Relaxed structures: R-3m Bi(0001) on P4/nmm TaMoN(001)

5 cells of Bi(0001) on 9 of TaMoN(001), with [1-210] along [110]; the film is strained by −0.2% and −4.0% in the plane and +3.2% along its normal. The learned potential PET-MAD placed the film on the substrate, for up to three pairs of terminations. DFT then relaxed up to 6 Å on each side of the interface, with the rest of the substrate held and the rest of the film rigid, and the same atoms of each slab alone.

The interface (Bi30Mo36N36Ta36), relaxed in r2SCAN+rVV10:
138
Lattice="3.0719 3.0719 0 -15.3594 12.2875 0 0 0 40.32" pbc="T T F"
N -0.003 1.529 6.873
N -3.075 4.601 6.873
N -0.003 4.601 6.873
N -9.219 7.673 6.873
N -6.147 7.673 6.873
N -3.075 7.673 6.873
N -12.291 10.745 6.873
N -9.219 10.745 6.873
N -12.291 13.817 6.873
Ta -1.538 3.066 7.236
Ta 1.534 3.065 7.236
Ta -4.61 6.137 7.236
Ta -1.538 6.137 7.236
Ta -10.754 9.209 7.236
Ta -7.682 9.209 7.236
Ta -4.61 9.209 7.236
Ta -13.826 12.281 7.236
Ta -10.754 12.281 7.236
Mo -0.004 1.532 9.067
Mo -3.076 4.604 9.067
Mo -0.004 4.604 9.067
Mo -9.22 7.676 9.067
Mo -6.148 7.676 9.067
Mo -3.076 7.676 9.067
Mo -12.292 10.748 9.067
Mo -9.22 10.748 9.067
Mo -12.292 13.819 9.067
Mo -1.542 3.068 10.553
Mo 1.53 3.068 10.553
Mo -4.614 6.14 10.553
Mo -1.542 6.14 10.553
Mo -10.758 9.212 10.553
Mo -7.686 9.212 10.553
Mo -4.614 9.212 10.553
Mo -13.829 12.284 10.553
Mo -10.758 12.284 10.553
Ta 0 1.536 12.389
Ta -3.072 4.608 12.389
Ta 0 4.608 12.389
Ta -9.216 7.68 12.389
Ta -6.144 7.68 12.389
Ta -3.072 7.68 12.389
Ta -12.287 10.752 12.389
Ta -9.216 10.752 12.389
Ta -12.287 13.823 12.389
N -1.536 3.072 12.727
N 1.536 3.072 12.727
N -7.68 6.144 12.727
N -4.608 6.144 12.727
N -1.536 6.144 12.727
N -10.752 9.216 12.727
N -7.68 9.216 12.727
N -13.823 12.287 12.727
N -10.752 12.287 12.727
N 0 1.536 14.643
N -3.072 4.608 14.643
N 0 4.608 14.643
N -9.216 7.68 14.643
N -6.144 7.68 14.643
N -3.072 7.68 14.643
N -12.287 10.752 14.643
N -9.216 10.752 14.643
N -12.287 13.823 14.643
Ta -1.536 3.072 14.981
Ta 1.536 3.072 14.981
Ta -7.68 6.144 14.981
Ta -4.608 6.144 14.981
Ta -1.536 6.144 14.981
Ta -10.752 9.216 14.981
Ta -7.68 9.216 14.981
Ta -13.823 12.287 14.981
Ta -10.752 12.287 14.981
Mo -0.005 1.541 16.823
Mo -3.067 4.602 16.824
Mo 0.002 4.606 16.826
Mo -9.218 7.682 16.829
Mo -6.151 7.686 16.825
Mo -3.073 7.68 16.817
Mo -12.283 10.747 16.821
Mo -9.211 10.746 16.827
Mo -12.291 13.827 16.821
Mo -1.53 3.067 18.339
Mo 1.528 3.08 18.333
Mo -4.608 6.144 18.29
Mo -1.529 6.136 18.322
Mo -7.688 6.151 18.325
Mo -10.745 9.209 18.337
Mo -7.684 9.22 18.348
Mo -13.829 12.293 18.305
Mo -10.746 12.282 18.309
Ta -12.295 13.831 20.141
Ta 0.007 1.529 20.249
Ta -3.068 4.603 20.153
Ta 0 4.608 20.25
Ta -6.143 7.679 20.165
Ta -3.071 7.678 20.157
Ta -12.286 10.75 20.157
Ta -9.228 10.763 20.239
Ta -9.211 7.676 20.259
N -4.603 6.138 20.42
N -1.542 3.079 20.507
N 1.544 3.064 20.503
N -1.549 6.156 20.498
N -10.76 9.224 20.502
N -7.675 9.212 20.52
N -4.592 9.2 20.497
N -13.805 12.269 20.452
N -10.777 12.312 20.462
Bi -9.833 11.373 23.216
Bi 0.743 0.829 23.259
Bi -0.202 4.833 23.344
Bi -4.642 6.207 23.37
Bi -8.869 7.348 23.43
Bi -12.578 11.045 24.452
Bi -2.766 4.322 24.878
Bi 1.527 3.114 25.094
Bi -3.983 8.617 25.111
Bi -8.213 9.758 25.138
Bi -1.006 2.554 27.526
Bi -2.222 6.841 27.526
Bi -6.513 8.061 27.548
Bi -10.849 9.325 27.515
Bi -12.04 13.585 27.522
Bi -0.411 5.029 29.181
Bi -4.712 6.258 29.181
Bi -9.012 7.487 29.181
Bi -10.241 11.787 29.181
Bi -14.542 13.016 29.181
Bi 1.371 3.254 31.786
Bi -2.929 4.483 31.786
Bi -4.158 8.783 31.786
Bi -8.459 10.012 31.786
Bi -12.759 11.241 31.786
Bi -1.109 2.662 33.434
Bi -2.338 6.962 33.434
Bi -6.638 8.191 33.434
Bi -10.939 9.42 33.434
Bi -12.168 13.72 33.434

The strained slab of R-3m Bi(0001) alone (Bi30), relaxed in r2SCAN+rVV10:
30
Lattice="3.0719 3.0719 0 -15.3594 12.2875 0 0 0 24" pbc="T T F"
Bi -0.269 4.892 6.913
Bi -4.57 6.12 6.912
Bi -8.87 7.348 6.912
Bi -10.098 11.649 6.912
Bi -14.4 12.878 6.913
Bi 1.555 3.068 8.57
Bi -2.746 4.297 8.569
Bi -3.975 8.597 8.569
Bi -8.275 9.825 8.569
Bi -12.575 11.054 8.568
Bi -0.98 2.526 11.167
Bi -2.209 6.826 11.167
Bi -6.51 8.055 11.167
Bi -10.81 9.283 11.166
Bi -12.039 13.584 11.166
Bi -0.387 5.003 12.815
Bi -4.687 6.232 12.815
Bi -8.988 7.461 12.815
Bi -10.216 11.761 12.815
Bi -14.517 12.99 12.815
Bi 1.396 3.228 15.42
Bi -2.905 4.457 15.42
Bi -4.134 8.758 15.42
Bi -8.434 9.986 15.42
Bi -12.735 11.215 15.42
Bi -1.085 2.636 17.068
Bi -2.313 6.936 17.068
Bi -6.614 8.165 17.068
Bi -10.915 9.394 17.068
Bi -12.143 13.694 17.068
